Relaxed surfaces of Rb2La2Ti3O10 (P21/c)

Miller indices refer to the conventional cell with roughly a = 15.5 Å, b = 5.5 Å, c = 5.5 Å, beta = 100.2°. A slab's termination, or an adsorbate's site, needn't be the most stable one. Unless it was free, the lattice is the bulk crystal's, which may come from another functional.

A (100) slab (4 La, 20 O, 4 Rb and 6 Ti atoms), relaxed in r2SCAN:
34
Lattice="5.4982 0 0 0 5.5106 0 0 0 28.6364" pbc="T T F"
Rb 0.019 2.805 7.953
Rb 2.768 5.46 7.953
O 0.017 0.081 8.39
O 2.767 2.674 8.39
Ti 0.024 0.003 10.126
Ti 2.773 2.752 10.126
O 4.178 4.098 10.428
O 1.429 4.168 10.428
O 1.374 1.399 10.603
O 4.123 1.356 10.603
La 0.036 2.786 12.168
La 2.785 5.48 12.168
O 2.733 2.947 12.425
O 5.482 5.319 12.425
O 1.67 1.083 14.177
O 4.419 1.672 14.177
Ti 0 0 14.318
Ti 2.749 2.755 14.318
O 1.079 3.839 14.459
O 3.828 4.427 14.459
O 0.016 0.191 16.211
O 2.765 2.564 16.211
La 2.713 0.031 16.468
La 5.462 2.725 16.468
O 4.124 4.112 18.034
O 1.375 4.154 18.034
O 4.069 1.342 18.209
O 1.32 1.413 18.209
Ti 2.725 2.759 18.511
Ti 5.475 5.507 18.511
O 2.732 2.836 20.246
O 5.481 5.429 20.246
Rb 2.73 0.05 20.683
Rb 5.479 2.705 20.683

A (010) slab (8 La, 40 O, 8 Rb and 12 Ti atoms), relaxed in r2SCAN:
68
Lattice="5.4982 0 0 -2.7114 15.3349 0 0 0 26.8806" pbc="T T F"
O 1.153 3.703 8.233
O -1.561 11.627 8.234
O 1.835 15.331 8.483
Rb -0.012 6.301 8.783
Rb 2.76 9.029 8.795
O 2.777 5.823 9.123
O 0.053 9.503 9.126
O 2.763 1.883 9.421
La 0.084 2.07 9.409
Ti 2.515 4.113 9.367
Ti -0.202 11.213 9.369
La 2.869 13.262 9.41
O 0.046 13.45 9.423
Ti 0.343 15.332 9.5
O 1.093 -0.001 10.404
O 4.243 3.78 10.539
O 1.527 11.549 10.537
O 1.481 3.887 10.89
O -1.236 11.441 10.892
O 1.152 15.333 11.136
Ti -0.082 4.292 12.038
O -0.067 6.017 11.977
Rb 2.69 6.422 11.957
Rb -0.038 8.904 11.961
O 2.708 9.312 11.973
Ti 2.697 11.036 12.037
O 0.053 1.906 12.11
La 2.799 2.21 12.11
La 0.081 13.121 12.111
O 2.838 13.425 12.109
Ti -2.535 15.333 12.106
O -0.909 15.332 13.086
O 4.021 3.901 13.33
O 1.302 11.427 13.328
O 1.272 3.901 13.55
O -1.447 11.427 13.552
O 1.84 15.332 13.794
O 2.802 1.906 14.771
La 0.049 2.21 14.77
Ti 2.668 4.292 14.842
Ti -0.052 11.036 14.844
La 2.831 13.121 14.77
O 0.089 13.425 14.772
Ti 0.214 15.333 14.774
O 2.682 6.017 14.904
Rb -0.059 6.422 14.924
Rb 2.712 8.904 14.92
O -0.041 9.312 14.908
O -1.597 15.333 15.745
O 4.23 3.887 15.991
O 1.513 11.441 15.988
O 1.494 3.78 16.341
O -1.222 11.549 16.344
O 3.842 -0.001 16.477
Ti -2.406 15.332 17.38
O 0.014 1.883 17.459
La 2.833 2.07 17.471
Ti -0.234 4.113 17.514
Ti 2.547 11.213 17.512
La 0.12 13.262 17.47
O 2.795 13.45 17.457
O 0.028 5.823 17.758
O 2.802 9.503 17.755
Rb 2.737 6.301 18.098
Rb 0.011 9.029 18.085
O -0.915 15.331 18.398
O 3.903 3.703 18.648
O 1.188 11.627 18.646
